Relaxed structures from a DFT study of interstitial H near the interface of Si4O5N2 on Si(001)

They can include metastable forms and reference structures, such as a clean host or a free molecule. Learned potentials proposed many of the starting structures, and made any amorphous part.

A periodic cell (H7N22O54Si154, net moment 1 μB), relaxed in r2SCAN:
237
Lattice="11.5491 0 0 0 11.5491 0 -0.5436 -0.5228 28.8671" pbc="T T T"
O 10.909 7.297 0.164
O 0.399 11.349 0.288
O 3.306 11.324 0.314
Si 10.305 11.419 0.496
Si 2.198 3.555 0.648
Si 9.299 3.845 0.577
O 5.153 6.022 0.587
Si 4.574 7.533 0.647
Si 4.948 11.252 0.624
Si 5.202 3.283 0.828
Si 9.465 7.451 1.007
Si 2.275 7.586 1.011
Si 1.848 11.35 1.113
Si 9.561 1.787 1.809
O 5.561 8.074 1.826
Si 5.472 5.237 2.036
Si 1.79 5.522 2.016
Si 9.551 9.583 1.959
Si 5.488 1.455 2.132
Si 1.836 1.825 2.225
Si 9.372 5.519 2.232
Si 5.535 9.662 2.283
Si 1.818 9.422 2.373
Si 7.585 1.719 3.261
Si 11.354 1.857 3.409
Si 7.385 5.606 3.421
Si 11.401 5.558 3.425
Si 7.616 9.653 3.389
Si 3.646 5.558 3.501
Si 11.34 9.454 3.51
Si 3.696 1.724 3.625
Si 3.688 9.564 3.734
Si 7.493 3.648 4.735
Si 7.496 7.611 4.707
Si 7.583 -0.066 4.819
Si 11.354 7.498 4.811
Si 11.364 11.446 4.782
Si 3.697 3.684 4.912
Si 11.376 3.701 4.857
Si 3.695 7.512 4.871
Si 3.641 11.447 5.047
Si 9.406 7.531 6.136
Si 9.478 -0.108 6.192
Si 1.744 3.682 6.235
Si 5.641 3.672 6.215
Si 9.411 3.699 6.162
Si 1.734 7.534 6.186
Si 5.637 7.556 6.184
Si 5.656 11.426 6.22
Si 1.669 11.434 6.253
Si 9.416 5.629 7.539
Si 1.708 9.475 7.536
Si 5.614 9.483 7.55
Si 9.443 9.477 7.508
Si 1.724 1.782 7.613
Si 5.623 1.766 7.593
Si 9.452 1.791 7.57
Si 1.744 5.628 7.576
Si 5.645 5.626 7.55
Si 3.68 1.756 8.925
Si 7.534 1.758 8.944
Si 3.697 5.635 8.917
Si 7.53 5.63 8.949
Si 11.352 5.633 8.923
Si 3.648 9.497 8.875
Si 7.535 9.489 8.907
Si 11.355 9.487 8.904
Si 11.363 1.782 8.959
Si -0.179 -0.159 10.313
Si 3.659 -0.166 10.288
Si 7.52 -0.164 10.321
Si -0.176 3.7 10.294
Si 3.687 3.682 10.265
Si 7.516 3.681 10.276
Si -0.176 7.587 10.271
Si 3.659 7.596 10.258
Si 7.526 7.583 10.281
Si 9.432 3.648 11.613
Si 1.771 3.666 11.632
Si 5.6 3.697 11.636
Si 9.459 7.607 11.623
Si 5.581 7.66 11.614
Si 1.761 -0.165 11.687
Si 5.564 -0.16 11.669
Si 9.452 -0.154 11.684
Si 1.746 7.559 11.651
Si 9.47 5.617 12.84
Si 5.535 5.704 12.866
Si 5.561 1.764 13.016
Si 1.755 5.591 12.967
Si 1.742 1.765 13.056
Si 9.439 1.765 13.053
Si 1.802 9.463 13.072
Si 5.609 9.521 13.12
Si 9.443 9.491 13.074
Si 7.517 5.791 14.059
Si -0.217 5.424 14.242
Si 3.676 5.685 14.334
Si -0.19 1.716 14.441
Si 7.481 1.74 14.384
Si 3.671 1.821 14.429
Si -0.153 9.426 14.393
Si 3.698 9.467 14.534
Si 7.556 9.625 14.522
Si 7.324 3.874 15.296
Si -0.132 7.357 15.496
Si 7.516 7.561 15.622
Si -0.194 -0.234 15.806
Si 3.721 -0.086 15.81
Si -0.273 3.616 15.84
Si 3.618 3.801 15.753
Si 3.716 7.493 15.906
Si 7.624 -0.009 16.049
Si 9.063 3.872 16.754
Si 5.621 4.439 16.809
Si 1.679 6.78 16.843
Si 9.499 7.095 16.765
Si 1.734 0.167 17.031
Si 1.7 4.34 17.045
Si 5.764 6.786 16.96
H 1.705 1.664 17.082
Si 5.578 -0.033 17.281
N 9.298 5.452 17.426
Si 9.678 -0.041 17.472
O 8.311 2.778 17.8
O 5.352 10.099 18.159
H 0.054 7.861 18.304
O 1.095 7.93 18.257
N 5.655 1.329 18.431
O 6.036 3.945 18.361
N 9.963 7.644 18.44
O 10.239 1.113 18.537
O 6.266 6.943 18.526
O 9.504 10.22 18.464
Si 6.902 2.594 18.61
O 1.969 3.713 18.556
Si 9.747 5.989 18.955
Si 1.84 -0.047 19.369
O 3.34 8.658 19.413
Si 9.407 8.937 19.438
O 11.166 5.41 19.474
Si 4.406 9.914 19.481
N 3.559 -0.125 19.606
Si 1.765 8.412 19.741
Si 4.547 1.297 19.791
Si 7.143 7.026 19.883
Si 10.864 1.332 20.033
N 1.045 1.485 19.962
Si 1.936 3.031 20.029
N 7.813 8.632 19.973
O 7.403 2.299 20.113
N 8.521 5.926 20.116
N 1.182 10.01 20.12
N 3.494 2.504 20.565
O 1.364 7.094 20.67
O 5.386 9.614 20.735
O 7.527 -0.339 20.771
Si 0.462 5.671 20.842
O 10.37 9.039 20.793
O 10.581 0.012 20.92
O 10.153 2.519 20.886
O 1.355 4.284 20.997
H 6.171 6.801 20.951
Si 6.99 9.704 21.021
Si 7.048 1.154 21.227
Si -0.125 10.226 21.228
N 5.368 1.123 21.348
Si 9.024 5.637 21.736
N 10.761 5.862 22.037
H 2.898 0.511 22.088
Si 3.883 1.595 22.074
O 8.619 4.146 22.216
Si 9.254 2.662 22.256
O 8.016 1.615 22.438
O 8.1 6.688 22.547
O 7.287 9.243 22.557
O 0.506 10.408 22.711
Si 7.219 7.805 23.309
O 5.633 7.413 23.364
O 3.954 2.045 23.64
O 10.179 2.442 23.553
Si 10.966 6.162 23.731
H 1.201 4.666 23.779
O 10.817 7.748 24.075
Si 1.005 10.915 24.201
H 7.071 4.386 24.333
N 0.867 5.458 24.314
O 3.225 8.096 24.332
O 2.518 -0.057 24.375
O 9.64 5.539 24.448
O 0.067 0.586 24.674
Si 4.703 7.51 24.689
Si 3.589 1.049 24.919
N 7.836 7.756 24.906
Si 10.477 1.689 24.952
N 0.879 9.497 25.14
N 7.106 4.961 25.163
Si 8.382 6.091 25.317
Si 10.907 8.764 25.349
O 4.92 0.277 25.42
O 4.595 6.028 25.375
O 9.79 9.927 25.419
Si 2.2 8.512 25.544
O 9.197 0.932 25.592
N 5.379 8.621 25.814
O 10.966 2.822 25.979
Si 1.353 5.556 25.973
Si 7.059 8.836 26.027
N 7.272 10.558 26.014
O 3.032 1.965 26.128
Si 5.732 5.147 26.168
O 1.806 7.087 26.208
Si 8.899 11.023 26.238
O 2.482 4.479 26.399
O 2.966 9.389 26.65
Si 5.935 -0.077 26.656
O 10.876 7.927 26.724
N 5.101 3.675 26.792
N 8.871 6.163 26.938
Si 3.407 3.294 27.019
N 0.008 5.269 27.014
Si 4.459 9.104 27.172
O 6.494 1.302 27.299
Si -0.396 3.632 27.36
O 6.295 6.041 27.411
Si 10.458 6.521 27.43
O 7.458 8.386 27.542
O 9.229 11.017 27.827
Si 6.086 2.757 27.93
Si 7.627 6.801 27.948
N 5.105 10.539 27.879
O 0.736 2.834 28.18
O 4.373 7.883 28.209
O 9.906 3.619 28.352
O 7.446 3.449 28.462
H 1.21 7.311 28.524
N 3.196 2.986 28.729

A periodic cell (H7N22O54Si154, charge -1), relaxed in r2SCAN:
237
Lattice="11.5491 0 0 0 11.5491 0 -0.5436 -0.5228 28.8671" pbc="T T T"
O 10.898 7.289 0.153
O 0.385 11.349 0.284
O 3.293 11.322 0.308
Si 10.29 11.413 0.485
Si 2.187 3.553 0.637
Si 9.286 3.839 0.567
O 5.137 6.021 0.58
Si 4.56 7.531 0.642
Si 4.936 11.245 0.615
Si 5.192 3.28 0.816
Si 9.453 7.444 0.993
Si 2.259 7.59 0.999
Si 1.835 11.35 1.106
Si 9.548 1.784 1.8
O 5.539 8.069 1.829
Si 9.538 9.578 1.949
Si 5.458 5.234 2.027
Si 1.777 5.525 1.999
Si 5.475 1.452 2.122
Si 1.825 1.825 2.216
Si 9.359 5.516 2.221
Si 5.52 9.66 2.278
Si 1.806 9.424 2.366
Si 7.571 1.72 3.253
Si 11.342 1.858 3.398
Si 7.373 5.608 3.409
Si 11.39 5.56 3.409
Si 7.603 9.654 3.381
Si 3.63 5.561 3.487
Si 11.326 9.457 3.501
Si 3.684 1.724 3.616
Si 3.674 9.568 3.73
Si 7.482 3.652 4.722
Si 7.484 7.612 4.696
Si 7.57 -0.064 4.811
Si 11.367 3.706 4.841
Si 11.343 7.499 4.797
Si 11.351 11.45 4.773
Si 3.681 3.689 4.896
Si 3.682 7.512 4.86
Si 3.629 11.451 5.043
Si 9.405 3.707 6.144
Si 9.397 7.534 6.123
Si 1.654 -0.108 6.246
Si 9.465 -0.101 6.184
Si 1.731 3.688 6.222
Si 5.624 3.681 6.196
Si 1.721 7.537 6.175
Si 5.623 7.558 6.171
Si 5.644 11.434 6.216
Si 5.632 5.63 7.54
Si 9.41 5.632 7.528
Si 1.696 9.479 7.525
Si 5.603 9.483 7.539
Si 9.434 9.48 7.496
Si 1.71 1.791 7.602
Si 5.608 1.785 7.579
Si 9.446 1.806 7.554
Si 1.732 5.632 7.567
Si 3.665 1.77 8.913
Si 7.524 1.794 8.918
Si 11.352 1.796 8.95
Si 3.683 5.64 8.908
Si 7.521 5.633 8.93
Si 11.344 5.639 8.919
Si 3.636 9.501 8.861
Si 7.526 9.488 8.892
Si 11.344 9.49 8.895
Si 3.645 7.603 10.248
Si 3.647 -0.156 10.267
Si -0.188 -0.148 10.295
Si 7.507 -0.134 10.261
Si -0.183 3.709 10.296
Si 3.672 3.691 10.263
Si 7.517 3.703 10.279
Si -0.183 7.594 10.268
Si 7.52 7.575 10.264
Si 5.572 -0.139 11.619
Si 9.417 -0.126 11.628
Si 1.76 3.678 11.646
Si 5.589 3.707 11.63
Si 9.435 3.681 11.631
Si 9.447 7.606 11.617
Si 5.574 7.657 11.595
Si 1.752 -0.162 11.671
Si 1.735 7.572 11.659
Si 9.511 5.643 12.886
Si 5.508 5.71 12.868
Si 1.736 1.76 13.05
Si 5.559 1.762 12.996
Si 9.419 1.766 13.027
Si 1.752 5.604 12.984
Si 9.399 9.529 13.003
Si 1.787 9.482 13.075
Si 5.623 9.548 13.052
Si 7.51 5.79 14.034
Si -0.178 5.487 14.331
Si -0.23 9.448 14.317
Si -0.217 1.69 14.403
Si 7.467 1.733 14.377
Si 3.677 1.796 14.419
Si 3.669 5.703 14.36
Si 3.751 9.471 14.467
Si 7.541 9.623 14.49
Si 7.311 3.875 15.28
Si -0.082 7.481 15.545
Si 7.529 7.551 15.593
Si 3.617 3.773 15.721
Si -0.205 -0.247 15.768
Si 3.72 -0.118 15.791
Si -0.297 3.554 15.803
Si 3.698 7.551 15.871
Si 7.606 -0.022 16.048
Si 9.056 3.86 16.733
Si 5.6 4.457 16.796
Si 9.517 7.107 16.756
Si 1.672 8.406 16.824
Si 5.745 6.821 16.927
Si 1.729 -0.029 17.01
Si 1.683 4.069 17.044
H 1.721 1.514 17.064
H 1.559 5.538 17.218
Si 5.555 -0.059 17.297
N 9.315 5.433 17.382
Si 9.679 -0.054 17.455
O 8.289 2.766 17.774
O 5.345 10.09 18.204
O 6.023 3.944 18.34
O 1.324 7.79 18.341
N 5.637 1.324 18.431
N 9.775 7.624 18.414
O 10.228 1.102 18.525
O 6.273 6.969 18.489
O 9.486 10.22 18.452
Si 6.885 2.59 18.596
O 2.014 3.512 18.552
Si 9.712 5.995 18.926
Si 1.823 -0.116 19.365
Si 9.389 8.923 19.415
O 11.124 5.412 19.464
N 3.547 -0.135 19.614
O 3.411 8.635 19.62
Si 4.416 9.911 19.551
Si 4.529 1.283 19.796
Si 1.8 8.336 19.768
Si 7.135 7.046 19.858
Si 10.851 1.281 20.03
N 1.027 1.411 19.988
N 7.797 8.648 19.999
O 7.395 2.304 20.102
Si 1.909 2.95 20.056
N 8.483 5.904 20.102
N 1.194 9.958 20.144
N 3.472 2.466 20.612
O 7.57 -0.324 20.793
Si 0.443 5.655 20.814
O 1.361 7.053 20.755
O 10.353 9.001 20.776
O 5.415 9.692 20.809
O 10.555 -0.04 20.908
O 10.143 2.476 20.885
H 6.152 6.815 20.918
O 1.311 4.238 20.961
Si 7.018 9.725 21.052
Si 7.051 1.16 21.22
Si -0.132 10.177 21.205
N 5.375 1.117 21.346
Si 9.005 5.619 21.707
N 10.737 5.83 22.026
H 2.944 0.433 22.118
Si 3.889 1.552 22.084
Si 9.248 2.65 22.247
O 8.612 4.132 22.214
O 7.997 1.626 22.448
O 8.093 6.662 22.556
O 7.32 9.249 22.591
O 0.466 10.384 22.714
Si 7.226 7.796 23.3
O 5.633 7.416 23.358
O 10.173 2.429 23.55
O 3.941 2.02 23.651
H 1.283 4.75 23.717
Si 10.947 6.141 23.706
O 10.789 7.73 24.059
Si 0.981 10.891 24.186
H 7.063 4.376 24.32
N 0.849 5.448 24.307
O 3.215 8.083 24.331
O 2.495 -0.082 24.388
O 9.644 5.518 24.467
O 0.053 0.564 24.684
Si 4.697 7.504 24.675
Si 3.568 1.024 24.919
Si 10.465 1.671 24.941
N 7.826 7.735 24.909
N 0.863 9.473 25.136
N 7.1 4.939 25.159
Si 8.375 6.074 25.309
Si 10.89 8.741 25.329
O 4.901 0.252 25.422
O 4.59 6.018 25.361
O 9.776 9.908 25.416
Si 2.186 8.495 25.54
O 9.181 0.918 25.583
N 5.368 8.61 25.811
O 10.946 2.799 25.981
Si 1.339 5.543 25.958
Si 7.05 8.82 26.02
N 7.261 10.543 26.013
O 3.022 1.941 26.136
Si 5.723 5.136 26.153
O 1.804 7.069 26.215
Si 8.887 11.009 26.225
O 2.469 4.464 26.387
Si 5.923 -0.092 26.649
O 2.952 9.374 26.648
O 10.86 7.907 26.71
N 5.089 3.664 26.782
N 8.855 6.143 26.938
Si 3.395 3.281 27.006
N -0.003 5.255 27.006
Si 4.447 9.093 27.163
O 6.479 1.289 27.295
Si -0.408 3.619 27.349
O 6.28 6.025 27.405
Si 10.444 6.505 27.417
O 7.444 8.373 27.539
O 9.217 11.009 27.818
Si 6.074 2.747 27.916
Si 7.612 6.787 27.938
N 5.094 10.528 27.876
O 0.724 2.823 28.174
O 4.369 7.879 28.209
O 7.437 3.436 28.449
O 9.901 3.613 28.353
H 1.196 7.321 28.513
N 3.186 2.985 28.721

A periodic cell (H7N22O54Si154, charge -1), relaxed in r2SCAN:
237
Lattice="11.5491 0 0 0 11.5491 0 -0.5436 -0.5228 28.8671" pbc="T T T"
O 10.899 7.282 0.161
O 0.38 11.346 0.284
O 3.289 11.318 0.313
Si 10.285 11.419 0.484
Si 2.181 3.551 0.645
Si 9.286 3.837 0.559
O 5.131 6.013 0.581
Si 4.552 7.524 0.642
Si 4.93 11.24 0.622
Si 5.184 3.274 0.821
Si 9.453 7.441 0.998
Si 2.252 7.579 1.002
Si 1.829 11.345 1.107
Si 9.543 1.784 1.801
O 5.535 8.061 1.826
Si 9.531 9.577 1.944
Si 5.453 5.228 2.029
Si 1.771 5.517 2.009
Si 5.469 1.447 2.127
Si 1.817 1.82 2.219
Si 9.357 5.508 2.218
Si 5.512 9.651 2.28
Si 1.796 9.415 2.363
Si 7.565 1.713 3.253
Si 11.333 1.852 3.401
Si 7.37 5.596 3.407
Si 11.382 5.55 3.416
Si 7.596 9.645 3.376
Si 3.626 5.549 3.492
Si 11.316 9.45 3.498
Si 3.675 1.717 3.617
Si 3.663 9.556 3.727
Si 7.474 3.641 4.725
Si 7.476 7.602 4.691
Si 7.561 -0.074 4.806
Si 11.355 3.696 4.849
Si 11.331 7.492 4.797
Si 11.339 11.441 4.77
Si 3.674 3.678 4.903
Si 3.671 7.502 4.858
Si 3.615 11.44 5.035
Si 9.384 7.524 6.123
Si 1.722 3.676 6.226
Si 5.618 3.664 6.203
Si 9.39 3.693 6.154
Si 1.71 7.527 6.172
Si 5.614 7.546 6.164
Si 1.643 11.429 6.24
Si 5.631 11.42 6.202
Si 9.453 11.435 6.181
Si 5.622 5.62 7.537
Si 9.393 5.624 7.53
Si 1.683 9.468 7.52
Si 5.585 9.473 7.524
Si 9.418 9.47 7.497
Si 1.698 1.773 7.601
Si 5.598 1.758 7.578
Si 9.428 1.784 7.561
Si 1.719 5.623 7.566
Si 3.654 1.746 8.909
Si 7.506 1.752 8.93
Si 11.339 1.773 8.948
Si 3.673 5.629 8.902
Si 7.504 5.626 8.935
Si 11.329 5.628 8.915
Si 3.625 9.489 8.853
Si 7.5 9.48 8.881
Si 11.334 9.479 8.889
Si 3.658 3.672 10.245
Si 3.634 7.594 10.24
Si 3.638 -0.178 10.269
Si 7.486 -0.177 10.294
Si 11.351 -0.17 10.3
Si 7.491 3.677 10.26
Si 11.349 3.691 10.281
Si 7.492 7.583 10.259
Si 11.351 7.585 10.262
Si 9.416 -0.174 11.649
Si 9.407 3.644 11.597
Si 1.747 3.655 11.623
Si 5.568 3.683 11.616
Si 1.726 7.554 11.646
Si 9.423 7.613 11.598
Si 5.551 7.652 11.604
Si 1.746 -0.179 11.673
Si 5.539 -0.164 11.656
Si 9.441 5.627 12.806
Si 5.485 5.687 12.845
Si 1.735 1.747 13.04
Si 9.403 1.74 13.008
Si 5.53 1.759 13.008
Si 1.731 5.582 12.953
Si 1.783 9.458 13.075
Si 5.585 9.519 13.107
Si 9.422 9.489 13.059
Si 7.478 5.769 14.012
Si -0.257 5.428 14.202
Si 3.653 5.635 14.327
Si -0.225 1.69 14.367
Si 7.458 1.741 14.359
Si 3.652 1.846 14.443
Si -0.179 9.399 14.389
Si 3.688 9.448 14.537
Si 7.532 9.623 14.506
Si 7.322 3.87 15.283
Si -0.13 7.335 15.512
Si 7.494 7.535 15.564
Si -0.25 3.589 15.727
Si -0.196 -0.238 15.776
Si 3.726 -0.085 15.801
Si 3.534 3.808 15.816
Si 3.69 7.449 15.879
Si 7.611 0.006 16.036
Si 9.099 3.851 16.703
Si 9.464 7.075 16.726
Si 5.599 4.424 16.782
Si 5.751 6.78 16.931
Si 1.732 0.193 16.996
H 1.666 1.689 16.98
Si 1.649 6.814 16.962
Si 5.575 -0.018 17.304
Si 1.559 4.298 17.278
N 9.302 5.422 17.394
Si 9.682 -0.004 17.453
O 8.321 2.751 17.747
H 0.358 4.245 18.173
O 1.35 7.863 18.224
O 5.373 10.127 18.2
O 6.065 3.959 18.335
N 5.67 1.352 18.442
N 9.692 7.67 18.358
O 9.439 10.283 18.45
O 10.278 1.142 18.507
O 2.485 3.565 18.529
O 6.257 6.984 18.493
Si 6.927 2.608 18.588
Si 9.654 6.054 18.922
Si 1.863 -0.02 19.334
Si 9.355 8.968 19.383
O 11.076 5.62 19.515
O 3.418 8.692 19.541
Si 4.433 9.961 19.537
N 3.576 -0.078 19.606
Si 1.808 8.403 19.668
Si 4.572 1.334 19.818
N 1.089 1.529 19.924
Si 7.107 7.079 19.869
Si 10.915 1.37 20.002
Si 2.038 3.056 20.006
N 7.782 8.675 20.006
N 1.196 10.024 20.037
O 7.443 2.316 20.093
N 8.453 5.945 20.114
N 3.528 2.497 20.681
O 1.376 7.156 20.702
O 10.36 9.066 20.716
O 7.604 -0.313 20.809
Si 0.458 5.759 20.813
O 5.41 9.728 20.809
O 10.639 0.046 20.891
O 10.189 2.545 20.87
O 1.353 4.351 20.854
H 6.12 6.867 20.93
Si 7.013 9.751 21.066
Si -0.103 10.223 21.144
Si 7.097 1.179 21.219
N 5.425 1.13 21.362
Si 9.02 5.661 21.706
N 10.759 5.872 22.043
H 3.019 0.41 22.133
Si 3.937 1.553 22.113
Si 9.289 2.693 22.232
O 8.639 4.168 22.205
O 8.053 1.653 22.436
O 8.104 6.691 22.566
O 7.304 9.269 22.605
O 0.518 10.368 22.657
Si 7.224 7.813 23.31
O 5.636 7.419 23.367
O 10.204 2.473 23.544
O 3.966 2.02 23.679
H 1.256 4.731 23.737
Si 10.95 6.152 23.725
O 10.781 7.736 24.085
Si 0.988 10.884 24.146
H 7.064 4.38 24.328
N 0.856 5.459 24.315
O 3.218 8.086 24.333
O 2.492 -0.075 24.384
O 9.643 5.521 24.473
O 0.036 0.549 24.618
Si 4.699 7.507 24.682
Si 3.567 1.021 24.932
Si 10.478 1.677 24.918
N 7.825 7.745 24.919
N 0.865 9.48 25.119
N 7.099 4.947 25.164
Si 8.375 6.082 25.313
Si 10.893 8.753 25.346
O 4.891 0.241 25.441
O 4.588 6.022 25.369
O 9.778 9.917 25.429
Si 2.185 8.502 25.536
O 9.19 0.929 25.566
N 5.368 8.614 25.819
O 10.985 2.782 25.973
Si 1.341 5.549 25.966
Si 7.05 8.828 26.03
N 7.262 10.551 26.021
O 3.016 1.94 26.146
Si 5.721 5.139 26.16
O 1.801 7.078 26.218
Si 8.888 11.027 26.223
O 2.469 4.468 26.397
O 2.949 9.381 26.647
Si 5.922 -0.093 26.662
O 10.869 7.92 26.729
N 5.085 3.667 26.788
N 8.857 6.154 26.941
Si 3.391 3.282 27.014
N -0.006 5.255 27.007
Si 4.441 9.094 27.168
O 6.476 1.29 27.302
Si -0.407 3.614 27.34
O 6.28 6.029 27.412
Si 10.446 6.51 27.423
O 7.441 8.379 27.55
O 9.216 11.037 27.817
Si 6.066 2.748 27.922
Si 7.612 6.792 27.943
N 5.093 10.524 27.887
O 0.715 2.827 28.184
O 4.353 7.875 28.209
O 9.883 3.592 28.32
O 7.423 3.443 28.461
H 1.192 7.301 28.514
N 3.179 2.982 28.728

A periodic cell (H7N22O54Si154, net moment 1 μB), relaxed in HSE06:
237
Lattice="11.5491 0 0 0 11.5491 0 -0.5436 -0.5228 28.8671" pbc="T T T"
O 10.927 7.288 0.151
O 3.311 11.322 0.341
O 0.403 11.354 0.32
Si 10.311 11.421 0.512
Si 9.311 3.835 0.567
O 5.162 6.036 0.608
Si 4.951 11.254 0.632
Si 2.203 3.57 0.657
Si 4.582 7.544 0.674
Si 5.19 3.297 0.828
Si 9.488 7.448 0.994
Si 2.283 7.587 1.036
Si 1.854 11.354 1.133
Si 9.576 1.789 1.822
O 5.563 8.079 1.857
Si 5.478 5.243 2.046
Si 1.807 5.526 2.039
Si 9.568 9.577 1.965
Si 5.49 1.466 2.133
Si 1.852 1.834 2.235
Si 9.394 5.516 2.221
Si 5.544 9.669 2.298
Si 1.827 9.426 2.391
Si 7.593 1.721 3.262
Si 11.367 1.86 3.416
Si 7.406 5.604 3.416
Si 11.413 5.558 3.431
Si 7.63 9.652 3.393
Si 3.661 5.564 3.516
Si 11.348 9.455 3.522
Si 3.709 1.727 3.635
Si 3.699 9.569 3.748
Si 7.511 3.649 4.731
Si 7.511 7.609 4.705
Si 7.595 -0.065 4.819
Si 11.365 7.496 4.815
Si 11.375 11.45 4.786
Si 3.713 3.687 4.919
Si 11.389 3.704 4.861
Si 3.71 7.515 4.88
Si 3.653 11.452 5.057
Si 9.417 7.53 6.138
Si 9.489 -0.104 6.193
Si 1.756 3.683 6.233
Si 5.661 3.673 6.213
Si 9.425 3.699 6.161
Si 1.745 7.531 6.188
Si 5.654 7.555 6.186
Si 5.671 11.427 6.223
Si 1.679 -0.113 6.256
Si 9.43 5.626 7.539
Si 1.721 9.472 7.532
Si 9.457 9.478 7.506
Si 1.735 1.785 7.61
Si 5.644 1.772 7.591
Si 9.468 1.795 7.569
Si 1.755 5.624 7.577
Si 5.663 5.624 7.551
Si 5.63 9.481 7.552
Si 3.694 1.767 8.91
Si 7.553 1.76 8.942
Si 3.71 5.627 8.909
Si 7.548 5.628 8.948
Si 11.364 5.628 8.924
Si 3.66 9.491 8.868
Si 7.553 9.489 8.906
Si 11.371 9.485 8.898
Si 11.377 1.781 8.956
Si 3.674 7.584 10.246
Si -0.161 -0.162 10.304
Si 3.674 -0.156 10.257
Si 7.543 -0.16 10.315
Si -0.163 3.694 10.294
Si 3.696 3.682 10.267
Si 7.537 3.68 10.276
Si -0.161 7.586 10.264
Si 7.548 7.581 10.275
Si 5.572 -0.161 11.635
Si 9.452 3.636 11.619
Si 1.777 3.668 11.644
Si 5.615 3.684 11.631
Si 1.76 7.556 11.643
Si 5.597 7.65 11.598
Si 9.48 7.612 11.622
Si 9.475 -0.163 11.68
Si 1.787 -0.15 11.662
Si 9.5 5.615 12.827
Si 5.571 5.693 12.853
Si 5.571 1.745 13.001
Si 1.75 5.597 12.978
Si 1.84 9.48 13.029
Si 9.452 1.75 13.057
Si 1.749 1.761 13.062
Si 5.624 9.523 13.073
Si 9.463 9.49 13.078
Si 7.558 5.758 14.05
Si -0.232 5.446 14.275
Si 3.713 5.672 14.293
Si -0.095 9.437 14.35
Si 7.48 1.675 14.369
Si 3.686 1.804 14.426
Si -0.181 1.704 14.456
Si 3.731 9.456 14.497
Si 7.54 9.606 14.489
Si 7.372 3.818 15.256
Si -0.05 7.397 15.498
Si 7.591 7.542 15.578
Si 3.634 3.807 15.724
Si -0.184 -0.261 15.81
Si 3.732 -0.115 15.8
Si 3.78 7.47 15.848
Si -0.251 3.619 15.852
Si 7.618 -0.068 16.057
Si 9.614 7.933 16.693
Si 9.064 3.667 16.774
Si 5.659 4.429 16.756
Si 5.825 6.798 16.93
Si 1.738 6.887 16.912
Si 1.747 0.183 17.01
H 1.738 1.682 17.005
Si 1.733 4.376 17.051
Si 5.556 -0.074 17.311
Si 9.676 -0.073 17.485
H 8.092 5.508 17.534
O 8.216 2.48 17.647
N 9.049 5.167 17.598
O 1.407 7.852 18.206
O 5.327 10.095 18.226
O 6.094 3.91 18.287
N 5.594 1.31 18.427
N 9.736 7.686 18.411
O 10.26 1.102 18.522
O 2 3.707 18.531
O 6.338 6.961 18.492
Si 6.87 2.509 18.563
O 9.467 10.267 18.556
Si 9.677 6.05 18.895
Si 1.827 -0.049 19.348
O 11.118 5.504 19.394
Si 9.366 8.961 19.496
N 3.532 -0.106 19.636
O 3.409 8.667 19.598
Si 4.406 9.947 19.577
Si 1.802 8.38 19.675
Si 4.508 1.316 19.8
N 1.036 1.493 19.935
Si 7.132 7.1 19.905
Si 10.863 1.316 20.031
Si 1.908 3.042 20.01
N 7.769 8.705 20.049
N 1.164 9.989 20.032
O 7.39 2.3 20.071
N 8.51 6.031 20.136
N 3.462 2.531 20.572
O 1.343 7.11 20.653
Si 0.421 5.722 20.772
O 10.365 9.031 20.816
O 5.388 9.733 20.84
O 7.542 -0.283 20.863
O 10.618 -0.002 20.924
O 10.134 2.489 20.888
O 1.285 4.308 20.922
H 6.114 6.853 20.928
Si 6.986 9.772 21.112
Si 7.028 1.213 21.236
Si -0.092 10.199 21.192
N 5.348 1.182 21.341
Si 9.02 5.69 21.724
N 10.754 5.899 22.01
H 2.886 0.54 22.099
Si 3.864 1.63 22.078
O 8.645 4.188 22.185
Si 9.246 2.696 22.253
O 7.963 1.714 22.45
O 8.085 6.709 22.57
O 7.29 9.285 22.636
O 0.575 10.376 22.666
Si 7.216 7.825 23.334
O 5.633 7.431 23.379
O 3.952 2.059 23.649
O 10.152 2.454 23.561
H 1.284 4.774 23.708
Si 10.965 6.181 23.705
O 10.807 7.762 24.068
Si 1.018 10.9 24.162
H 7.078 4.388 24.34
N 0.856 5.47 24.301
O 3.232 8.092 24.35
O 2.517 -0.045 24.377
O 9.646 5.559 24.438
O 0.047 0.559 24.6
Si 4.71 7.517 24.704
Si 3.591 1.054 24.919
Si 10.483 1.671 24.932
N 7.826 7.758 24.931
N 0.886 9.495 25.127
N 7.118 4.962 25.169
Si 8.388 6.1 25.311
Si 10.914 8.762 25.346
O 4.918 0.276 25.424
O 4.615 6.034 25.386
O 9.791 9.914 25.453
O 9.216 0.918 25.602
Si 2.198 8.503 25.551
N 5.377 8.626 25.837
O 11.011 2.774 25.976
Si 1.348 5.549 25.955
Si 7.058 8.839 26.05
N 7.275 10.56 26.042
O 3.05 1.967 26.137
Si 5.748 5.153 26.174
O 1.809 7.075 26.213
Si 8.906 11.02 26.257
O 2.48 4.475 26.383
Si 5.928 -0.076 26.661
O 10.899 7.912 26.714
O 2.957 9.371 26.668
N 5.107 3.686 26.802
N 8.881 6.168 26.933
Si 3.411 3.304 27.014
N 0.003 5.251 26.994
Si 4.452 9.106 27.188
O 6.475 1.304 27.309
Si -0.395 3.613 27.342
O 6.312 6.035 27.425
Si 10.469 6.512 27.416
O 7.459 8.385 27.561
O 9.236 11.022 27.848
Si 6.076 2.758 27.937
Si 7.644 6.801 27.944
N 5.096 10.545 27.888
O 0.718 2.849 28.214
O 4.378 7.904 28.247
O 9.88 3.586 28.302
O 7.43 3.43 28.503
H 1.224 7.292 28.545
N 3.191 3.007 28.728
